Relaxed surfaces of Rh8CdZn7Sb8 (Fm-3m)

Miller indices refer to the conventional cell with roughly a = 12.1 Å. A slab's termination, or an adsorbate's site, needn't be the most stable one. Unless it was free, the lattice is the bulk crystal's, which may come from another functional.

A (111) slab (2 Cd, 16 Rh, 16 Sb and 14 Zn atoms), relaxed in RPBE with the first 28 atoms held:
48
Lattice="8.8057 0 0 -4.4029 7.626 0 0 0 28.7597" pbc="T T F"
Zn 0 0 10.785
Zn 4.403 0 10.785
Zn -2.201 3.813 10.785
Zn 2.201 3.813 10.785
Rh 0 2.517 11.675
Rh -2.223 6.368 11.675
Rh 2.223 6.368 11.675
Sb 2.249 1.299 12.621
Sb 6.556 1.299 12.621
Sb 4.403 5.029 12.621
Sb 0 5.084 12.582
Rh 0 0 13.454
Zn 0 2.542 14.38
Cd 4.403 2.542 14.38
Zn -2.201 6.355 14.38
Zn 2.201 6.355 14.38
Rh 0 5.084 15.305
Sb 4.403 0.055 16.138
Sb 2.249 3.785 16.138
Sb 6.556 3.785 16.138
Sb 0 0 16.177
Rh 0 2.567 17.085
Rh -2.18 6.342 17.085
Rh 2.18 6.342 17.085
Zn 2.201 1.271 17.975
Zn 6.604 1.271 17.975
Zn 0 5.084 17.975
Zn 4.403 5.084 17.975
Zn 2.272 1.312 7.39
Rh 0.125 0.072 8.267
Sb -0.092 2.606 8.931
Sb 4.433 2.559 8.934
Sb -2.192 6.244 8.931
Sb 2.27 6.395 8.862
Rh 6.587 1.287 9.949
Rh 4.408 5.061 9.949
Rh 2.223 1.283 9.998
Rh -2.201 3.813 18.835
Rh 2.201 3.825 18.798
Rh 0.01 7.619 18.798
Sb 2.265 6.392 19.795
Sb -0.07 2.603 19.875
Sb 4.424 2.554 19.939
Sb -2.183 6.264 19.875
Rh 0.126 5.157 20.577
Cd 0.072 0.041 21.337
Zn 4.391 0.063 21.443
Zn 2.25 3.771 21.443

A (111) slab with H added as an adsorbate (2 Cd, 1 H, 16 Rh, 16 Sb and 14 Zn atoms), relaxed in RPBE with the first 39 atoms held:
49
Lattice="8.8057 0 0 -4.4029 7.626 0 0 0 28.7597" pbc="T T F"
Zn 4.391 0.063 6.067
Zn 2.25 3.771 6.067
Cd 0.072 0.041 6.172
Rh 0.126 5.157 6.932
Sb -0.07 2.603 7.635
Sb 4.424 2.554 7.571
Sb -2.183 6.264 7.635
Sb 2.265 6.392 7.715
Rh -2.201 3.813 8.674
Rh 2.201 3.825 8.712
Rh 0.01 7.619 8.712
Zn 2.201 1.271 9.535
Zn 6.604 1.271 9.535
Zn 0 5.084 9.535
Zn 4.403 5.084 9.535
Rh 0 2.567 10.425
Rh -2.18 6.342 10.425
Rh 2.18 6.342 10.425
Sb 0 0 11.332
Sb 4.403 0.055 11.371
Sb 2.249 3.785 11.371
Sb 6.556 3.785 11.371
Rh 0 5.084 12.204
Zn 0 2.542 13.13
Cd 4.403 2.542 13.13
Zn -2.201 6.355 13.13
Zn 2.201 6.355 13.13
Rh 0 0 14.055
Sb 2.249 1.299 14.888
Sb 6.556 1.299 14.888
Sb 4.403 5.029 14.888
Sb 0 5.084 14.927
Rh 0 2.517 15.835
Rh -2.223 6.368 15.835
Rh 2.223 6.368 15.835
Zn 0 0 16.725
Zn 4.403 0 16.725
Zn -2.201 3.813 16.725
Zn 2.201 3.813 16.725
Rh 6.577 1.277 17.546
Rh 4.395 5.057 17.546
Rh 2.211 1.277 17.612
Sb 4.432 2.559 18.466
Sb -0.064 2.578 18.598
Sb -2.202 6.282 18.598
Sb 2.223 6.367 18.622
Rh 0.058 0.034 19.203
Zn 2.247 1.297 20.232
H 2.714 1.567 21.685

A (111) slab with H added as an adsorbate (2 Cd, 1 H, 16 Rh, 16 Sb and 14 Zn atoms), relaxed in RPBE with the first 37 atoms held:
49
Lattice="8.8057 0 0 -4.4029 7.626 0 0 0 28.7597" pbc="T T F"
Zn 2.272 1.312 6.14
Rh 0.125 0.072 7.017
Sb 2.27 6.395 7.612
Sb -0.092 2.606 7.681
Sb 4.433 2.559 7.684
Sb -2.192 6.244 7.681
Rh 2.223 1.283 8.748
Rh 6.587 1.287 8.699
Rh 4.408 5.061 8.699
Zn 0 0 9.535
Zn 4.403 0 9.535
Zn -2.201 3.813 9.535
Zn 2.201 3.813 9.535
Rh 0 2.517 10.425
Rh -2.223 6.368 10.425
Rh 2.223 6.368 10.425
Sb 0 5.084 11.332
Sb 2.249 1.299 11.371
Sb 6.556 1.299 11.371
Sb 4.403 5.029 11.371
Rh 0 0 12.204
Zn 0 2.542 13.13
Cd 4.403 2.542 13.13
Zn -2.201 6.355 13.13
Zn 2.201 6.355 13.13
Rh 0 5.084 14.055
Sb 0 0 14.927
Sb 4.403 0.055 14.888
Sb 2.249 3.785 14.888
Sb 6.556 3.785 14.888
Rh 0 2.567 15.835
Rh -2.18 6.342 15.835
Rh 2.18 6.342 15.835
Zn 2.201 1.271 16.725
Zn 6.604 1.271 16.725
Zn 0 5.084 16.725
Zn 4.403 5.084 16.725
Rh 2.21 3.801 17.523
Rh 6.6 3.798 17.572
Rh 0.007 7.621 17.654
Sb -0.077 2.544 18.61
Sb 4.422 2.565 18.6
Sb -2.184 6.26 18.64
Sb 2.262 6.385 18.564
Rh 0.115 5.083 19.249
Cd 0.07 0.016 20.179
Zn 2.236 3.765 20.167
Zn 4.407 0.033 20.273
H 4.405 0.434 21.772

A (111) slab with H added as an adsorbate (2 Cd, 1 H, 16 Rh, 16 Sb and 14 Zn atoms), relaxed in RPBE with the first 37 atoms held:
49
Lattice="8.8057 0 0 -4.4029 7.626 0 0 0 28.7597" pbc="T T F"
Zn 2.272 1.312 6.14
Rh 0.125 0.072 7.017
Sb 2.27 6.395 7.612
Sb -0.092 2.606 7.681
Sb 4.433 2.559 7.684
Sb -2.192 6.244 7.681
Rh 2.223 1.283 8.748
Rh 6.587 1.287 8.699
Rh 4.408 5.061 8.699
Zn 0 0 9.535
Zn 4.403 0 9.535
Zn -2.201 3.813 9.535
Zn 2.201 3.813 9.535
Rh 0 2.517 10.425
Rh -2.223 6.368 10.425
Rh 2.223 6.368 10.425
Sb 0 5.084 11.332
Sb 2.249 1.299 11.371
Sb 6.556 1.299 11.371
Sb 4.403 5.029 11.371
Rh 0 0 12.204
Zn 0 2.542 13.13
Cd 4.403 2.542 13.13
Zn -2.201 6.355 13.13
Zn 2.201 6.355 13.13
Rh 0 5.084 14.055
Sb 0 0 14.927
Sb 4.403 0.055 14.888
Sb 2.249 3.785 14.888
Sb 6.556 3.785 14.888
Rh 0 2.567 15.835
Rh -2.18 6.342 15.835
Rh 2.18 6.342 15.835
Zn 2.201 1.271 16.725
Zn 6.604 1.271 16.725
Zn 0 5.084 16.725
Zn 4.403 5.084 16.725
Rh 6.565 3.79 17.562
Rh 2.175 3.851 17.553
Rh 0.019 7.585 17.553
Sb 2.334 6.432 18.512
Sb -0.075 2.682 18.626
Sb -2.118 6.22 18.626
Sb 4.411 2.546 18.727
Rh 0.214 5.207 19.493
Cd 0.188 0.108 19.965
Zn 4.471 0.092 20.188
Zn 2.315 3.826 20.188
H -0.361 4.876 20.954

A (110) slab (2 Cd, 16 Rh, 16 Sb and 14 Zn atoms), relaxed in RPBE with the first 24 atoms held:
48
Lattice="8.8057 0 0 0 12.4532 0 0 0 21.0321" pbc="T T F"
Sb 2.249 0 9.344
Sb 6.556 0 9.344
Rh 0 1.541 9.413
Zn 2.201 3.113 9.391
Zn 6.604 3.113 9.391
Rh 4.403 4.685 9.37
Sb 2.154 6.227 9.439
Sb 6.652 6.227 9.439
Rh 4.403 7.768 9.37
Zn 2.201 9.34 9.391
Zn 6.604 9.34 9.391
Rh 0 10.912 9.413
Zn 0 0 11.593
Zn 4.403 0 11.593
Rh 2.18 1.541 11.593
Rh 6.626 1.541 11.593
Sb 4.403 3.113 11.593
Sb 0 3.181 11.593
Cd 0 6.227 11.593
Zn 4.403 6.227 11.593
Sb 0 9.272 11.593
Sb 4.403 9.34 11.593
Rh 2.18 10.912 11.593
Rh 6.626 10.912 11.593
Zn 0 6.227 7.012
Zn 4.403 6.227 7.011
Sb 0 3.129 7.134
Sb 4.403 3.179 7.058
Sb 0 9.324 7.134
Sb 4.403 9.274 7.058
Zn 0 0 7.217
Cd 4.403 0 7.248
Rh 2.186 4.678 7.361
Rh 6.62 4.678 7.361
Rh 2.186 7.775 7.361
Rh 6.62 7.775 7.361
Rh 0 1.565 13.627
Rh 4.403 4.741 13.645
Rh 4.403 7.712 13.645
Rh 0 10.888 13.627
Zn 2.275 3.162 13.805
Zn 6.53 3.162 13.805
Zn 2.275 9.291 13.805
Zn 6.53 9.291 13.805
Sb 2.241 6.227 13.944
Sb 6.565 6.227 13.944
Sb 2.149 0 13.975
Sb 6.656 0 13.975

A (110) slab (2 Cd, 16 Rh, 16 Sb and 14 Zn atoms), relaxed in RPBE with the first 24 atoms held:
48
Lattice="8.8057 0 0 0 12.4532 0 0 0 21.0321" pbc="T T F"
Sb 2.149 0 5.807
Sb 6.656 0 5.807
Sb 2.241 6.227 5.838
Sb 6.565 6.227 5.838
Zn 2.275 3.162 5.977
Zn 6.53 3.162 5.977
Zn 2.275 9.291 5.977
Zn 6.53 9.291 5.977
Rh 4.403 4.741 6.137
Rh 4.403 7.712 6.137
Rh 0 1.565 6.155
Rh 0 10.888 6.155
Zn 0 0 8.189
Zn 4.403 0 8.189
Rh 2.18 1.541 8.189
Rh 6.626 1.541 8.189
Sb 4.403 3.113 8.189
Sb 0 3.181 8.189
Cd 0 6.227 8.189
Zn 4.403 6.227 8.189
Sb 0 9.272 8.189
Sb 4.403 9.34 8.189
Rh 2.18 10.912 8.189
Rh 6.626 10.912 8.189
Sb 2.179 6.227 10.265
Sb 6.626 6.227 10.265
Sb 2.239 0 10.407
Sb 6.567 0 10.407
Rh 0 1.569 10.373
Zn 2.25 3.031 10.419
Zn 6.556 3.031 10.419
Rh 4.403 4.658 10.38
Rh 4.403 7.795 10.38
Zn 2.25 9.423 10.419
Zn 6.556 9.423 10.419
Rh 0 10.884 10.373
Rh 2.191 4.699 12.37
Rh 6.615 4.699 12.37
Rh 2.191 7.755 12.37
Rh 6.615 7.755 12.37
Zn 0 0 12.545
Cd 4.403 0 12.5
Sb 0 3.167 12.631
Sb 0 9.286 12.631
Sb 4.403 3.188 12.725
Zn 0 6.227 12.701
Zn 4.403 6.227 12.735
Sb 4.403 9.265 12.725

A (110) slab with H added as an adsorbate (2 Cd, 1 H, 16 Rh, 16 Sb and 14 Zn atoms), relaxed in RPBE with the first 24 atoms held:
49
Lattice="8.8057 0 0 0 12.4532 0 0 0 21.0321" pbc="T T F"
Sb 2.149 0 5.807
Sb 6.656 0 5.807
Sb 2.241 6.227 5.838
Sb 6.565 6.227 5.838
Zn 2.275 3.162 5.977
Zn 6.53 3.162 5.977
Zn 2.275 9.291 5.977
Zn 6.53 9.291 5.977
Rh 4.403 4.741 6.137
Rh 4.403 7.712 6.137
Rh 0 1.565 6.155
Rh 0 10.888 6.155
Zn 0 0 8.189
Zn 4.403 0 8.189
Rh 2.18 1.541 8.189
Rh 6.626 1.541 8.189
Sb 4.403 3.113 8.189
Sb 0 3.181 8.189
Cd 0 6.227 8.189
Zn 4.403 6.227 8.189
Sb 0 9.272 8.189
Sb 4.403 9.34 8.189
Rh 2.18 10.912 8.189
Rh 6.626 10.912 8.189
Sb 2.187 6.226 10.282
Sb 6.612 6.228 10.267
Sb 2.227 0 10.406
Sb 6.57 0 10.398
Rh 8.795 1.579 10.37
Zn 2.254 3.017 10.406
Rh 4.429 4.651 10.388
Rh 4.427 7.802 10.388
Zn 2.255 9.437 10.406
Rh 8.796 10.875 10.372
Zn 6.571 3.043 10.45
Zn 6.57 9.412 10.451
Rh 2.18 4.65 12.353
Rh 6.596 4.756 12.446
Rh 6.593 7.702 12.446
Rh 2.179 7.802 12.353
Cd 4.414 0.002 12.468
Zn 8.794 0.001 12.535
Sb 8.786 3.132 12.667
Sb 4.406 3.177 12.74
Zn 0.106 6.222 12.745
Zn 4.34 6.226 12.73
Sb 4.403 9.277 12.738
Sb 8.785 9.319 12.665
H 7.044 6.237 13.399

A (110) slab with H added as an adsorbate (2 Cd, 1 H, 16 Rh, 16 Sb and 14 Zn atoms), relaxed in RPBE with the first 24 atoms held:
49
Lattice="8.8057 0 0 0 12.4532 0 0 0 21.0321" pbc="T T F"
Sb 2.149 0 5.807
Sb 6.656 0 5.807
Sb 2.241 6.227 5.838
Sb 6.565 6.227 5.838
Zn 2.275 3.162 5.977
Zn 6.53 3.162 5.977
Zn 2.275 9.291 5.977
Zn 6.53 9.291 5.977
Rh 4.403 4.741 6.137
Rh 4.403 7.712 6.137
Rh 0 1.565 6.155
Rh 0 10.888 6.155
Zn 0 0 8.189
Zn 4.403 0 8.189
Rh 2.18 1.541 8.189
Rh 6.626 1.541 8.189
Sb 4.403 3.113 8.189
Sb 0 3.181 8.189
Cd 0 6.227 8.189
Zn 4.403 6.227 8.189
Sb 0 9.272 8.189
Sb 4.403 9.34 8.189
Rh 2.18 10.912 8.189
Rh 6.626 10.912 8.189
Sb 2.179 6.232 10.234
Sb 6.626 6.232 10.234
Sb 2.221 0.001 10.425
Sb 6.584 0.001 10.425
Rh 0 1.561 10.408
Zn 2.274 3.028 10.391
Zn 6.532 3.028 10.391
Rh 4.403 4.675 10.372
Rh 4.403 7.786 10.375
Zn 2.281 9.433 10.391
Zn 6.525 9.433 10.391
Rh 0 10.888 10.411
Rh 2.209 4.702 12.336
Rh 6.597 4.702 12.336
Rh 2.21 7.759 12.341
Rh 6.596 7.759 12.341
Cd 4.403 0.022 12.463
Sb 0 3.279 12.521
Sb 0 9.17 12.516
Zn 0 0.005 12.586
Sb 4.403 3.181 12.718
Zn 0 6.22 12.666
Zn 4.403 6.228 12.742
Sb 4.403 9.289 12.71
H 0 12.43 14.142
